Relaxed structures: Fm-3m CaF2(110) on Pa-3 MgSe2(110)

3 cells of CaF2(110) on 1 of MgSe2(110), with [1-1-2] along [001]; the film is strained by −3.1% and −3.1% in the plane and +2.8% along its normal. The learned potential PET-MAD placed the film on the substrate, for up to three pairs of terminations. DFT then relaxed up to 6 Å on each side of the interface, with the rest of the substrate held and the rest of the film rigid, and the same atoms of each slab alone.

The interface (30 Ca, 60 F, 16 Mg and 32 Se atoms), relaxed in r2SCAN+rVV10:
138
Lattice="6.4411 0 0 0 9.1091 0 0 0 51.2" pbc="T T F"
Se 5.458 2.262 6.848
Se 5.722 5.902 7.786
Se 0.795 7.771 7.851
Mg 3.246 2.304 8.192
Mg 3.304 6.923 8.269
Se 0.571 2.331 8.673
Se 3.967 0.098 9.259
Mg 6.397 4.597 10.057
Mg 0.112 9.101 10.102
Se 2.466 5.49 10.225
Se 3.917 3.616 10.299
Se 2.553 9.108 11.198
Se 5.768 6.844 11.464
Se 5.755 1.307 12.456
Mg 3.22 2.277 12.456
Se 0.686 3.248 12.456
Mg 3.22 6.832 12.456
Se 0.686 6.832 13.427
Se 3.907 4.554 13.763
Mg 0 0 14.734
Se 2.534 0.97 14.734
Mg 0 4.554 14.734
Se 3.907 8.139 14.734
Se 2.534 4.554 15.704
Se 5.755 2.277 16.041
Mg 3.22 2.277 17.011
Se 5.755 5.862 17.011
Mg 3.22 6.832 17.011
Se 0.686 7.802 17.011
Se 0.686 2.277 17.981
Se 3.907 0 18.318
Mg 6.433 0.012 19.311
Se 3.917 3.583 19.27
Mg 0.005 4.566 19.269
Se 2.554 5.532 19.307
Se 2.535 9.097 20.258
Se 5.778 6.853 20.648
Se 0.705 3.208 21.473
Se 5.776 1.274 21.645
Mg 3.253 2.24 21.554
Mg 3.255 6.848 21.604
Se 0.738 6.959 22.585
Se 3.85 4.507 22.812
Mg 0.003 4.668 23.538
Se 2.593 1.008 23.878
Se 3.926 8.103 23.88
Mg 6.415 0.123 24.078
Se 2.444 4.18 24.698
F 5.876 1.479 25.29
F 5.726 5.103 25.285
F 0.614 8.264 26.166
Ca 5.045 3.152 26.398
Ca 2.786 8.98 26.504
Ca 0.949 5.984 26.561
F 2.968 6.803 26.806
F 0.708 3.783 26.866
F 3.439 1.853 27.126
F 4.158 3.963 28.391
F 6.132 6.721 28.371
F 1.766 0.564 28.504
F 6.061 2.135 28.481
Ca 1.912 2.933 28.472
F 4.004 8.433 28.509
Ca 6.12 9.035 28.536
F 1.86 5.272 28.656
Ca 3.946 6.14 28.654
F 2.923 2.271 30.435
Ca 5.086 2.994 30.416
F 5.081 0.696 30.518
F 0.787 3.698 30.483
F 5.049 5.31 30.519
Ca 0.768 5.997 30.508
F 2.924 6.838 30.541
F 0.709 8.282 30.47
Ca 2.9 9.103 30.493
F 1.86 0.708 32.458
F 6.114 2.254 32.458
Ca 1.839 2.999 32.459
F 4.007 3.744 32.458
F 1.819 5.291 32.458
Ca 3.986 6.035 32.459
F 6.154 6.78 32.458
F 3.966 8.327 32.458
Ca 6.133 9.072 32.459
F 5.08 0.708 34.431
F 2.893 2.254 34.431
Ca 5.059 2.999 34.432
F 0.786 3.744 34.431
F 5.04 5.291 34.431
Ca 0.765 6.035 34.432
F 2.933 6.78 34.431
F 0.746 8.327 34.431
Ca 2.913 9.072 34.432
F 1.86 0.708 36.404
F 6.114 2.254 36.404
Ca 1.839 2.999 36.405
F 4.007 3.744 36.404
F 1.819 5.291 36.404
Ca 3.986 6.035 36.405
F 6.154 6.78 36.404
F 3.966 8.327 36.404
Ca 6.133 9.072 36.405
F 5.08 0.708 38.377
F 2.893 2.254 38.378
Ca 5.059 2.999 38.379
F 0.786 3.744 38.377
F 5.04 5.291 38.378
Ca 0.765 6.035 38.379
F 2.933 6.78 38.377
F 0.746 8.327 38.378
Ca 2.913 9.072 38.379
Ca 1.841 2.998 40.332
Ca 3.988 6.034 40.332
Ca 6.135 9.071 40.332
F 1.865 0.704 40.359
F 6.114 2.255 40.359
F 4.012 3.741 40.359
F 1.82 5.292 40.359
F 6.159 6.777 40.359
F 3.967 8.328 40.359
F 5.08 0.709 42.304
F 2.9 2.252 42.301
F 0.785 3.746 42.304
F 5.047 5.288 42.301
F 2.933 6.782 42.304
F 0.753 8.324 42.301
Ca 5.063 2.998 42.397
Ca 0.769 6.034 42.397
Ca 2.916 9.071 42.397
Ca 1.846 2.998 44.141
Ca 3.993 6.034 44.141
Ca 6.14 9.071 44.141
F 1.826 0.735 44.323
F 6.163 2.223 44.323
F 3.973 3.771 44.323
F 1.87 5.26 44.323
F 6.12 6.808 44.323
F 4.016 8.296 44.323

The strained slab of Fm-3m CaF2(110) alone (30 Ca and 60 F atoms), relaxed in r2SCAN+rVV10:
90
Lattice="6.4411 0 0 0 9.1091 0 0 0 32" pbc="T T F"
F 5.04 0.753 7.118
F 2.933 2.243 7.118
F 0.746 3.789 7.118
F 5.08 5.279 7.118
F 2.893 6.825 7.118
F 0.786 8.316 7.118
Ca 5.059 3.016 7.283
Ca 0.765 6.053 7.283
Ca 2.912 9.089 7.283
Ca 1.838 3.016 9.036
Ca 3.985 6.053 9.036
Ca 6.132 9.089 9.036
F 1.853 0.728 9.126
F 6.116 2.269 9.126
F 4 3.764 9.126
F 1.822 5.305 9.126
F 6.148 6.801 9.126
F 3.969 8.341 9.126
F 5.078 0.725 11.065
F 2.889 2.273 11.065
Ca 5.057 3.017 11.094
F 0.784 3.761 11.065
F 5.036 5.309 11.065
Ca 0.763 6.053 11.094
F 2.931 6.797 11.065
F 0.742 8.345 11.065
Ca 2.91 9.09 11.094
F 1.855 0.726 13.04
F 6.109 2.272 13.04
Ca 1.834 3.017 13.041
F 4.002 3.762 13.04
F 1.815 5.309 13.04
Ca 3.981 6.053 13.041
F 6.149 6.799 13.04
F 3.962 8.345 13.04
Ca 6.128 9.09 13.041
F 5.076 0.726 15.013
F 2.888 2.272 15.013
Ca 5.055 3.017 15.014
F 0.781 3.762 15.013
F 5.035 5.309 15.013
Ca 0.761 6.053 15.014
F 2.929 6.799 15.013
F 0.741 8.345 15.013
Ca 2.908 9.09 15.014
F 1.855 0.726 16.986
F 6.109 2.272 16.986
Ca 1.834 3.017 16.987
F 4.002 3.762 16.986
F 1.815 5.309 16.986
Ca 3.981 6.053 16.987
F 6.149 6.799 16.986
F 3.962 8.345 16.986
Ca 6.128 9.09 16.987
F 5.076 0.726 18.959
F 2.888 2.272 18.96
Ca 5.055 3.017 18.96
F 0.781 3.762 18.959
F 5.035 5.309 18.96
Ca 0.761 6.053 18.96
F 2.929 6.799 18.959
F 0.741 8.345 18.96
Ca 2.908 9.09 18.96
F 1.861 0.723 20.941
F 6.11 2.273 20.941
Ca 1.836 3.016 20.914
F 4.008 3.759 20.941
F 1.816 5.31 20.941
Ca 3.983 6.053 20.914
F 6.155 6.795 20.941
F 3.962 8.346 20.941
Ca 6.13 9.089 20.914
F 5.075 0.728 22.886
F 2.895 2.27 22.883
F 0.781 3.764 22.886
F 5.042 5.306 22.883
F 2.928 6.8 22.886
F 0.748 8.342 22.883
Ca 5.058 3.016 22.979
Ca 0.764 6.052 22.979
Ca 2.911 9.089 22.979
Ca 1.841 3.016 24.723
Ca 3.988 6.053 24.723
Ca 6.135 9.089 24.723
F 1.822 0.753 24.905
F 6.159 2.241 24.905
F 3.969 3.79 24.905
F 1.865 5.278 24.905
F 6.116 6.826 24.905
F 4.012 8.314 24.905
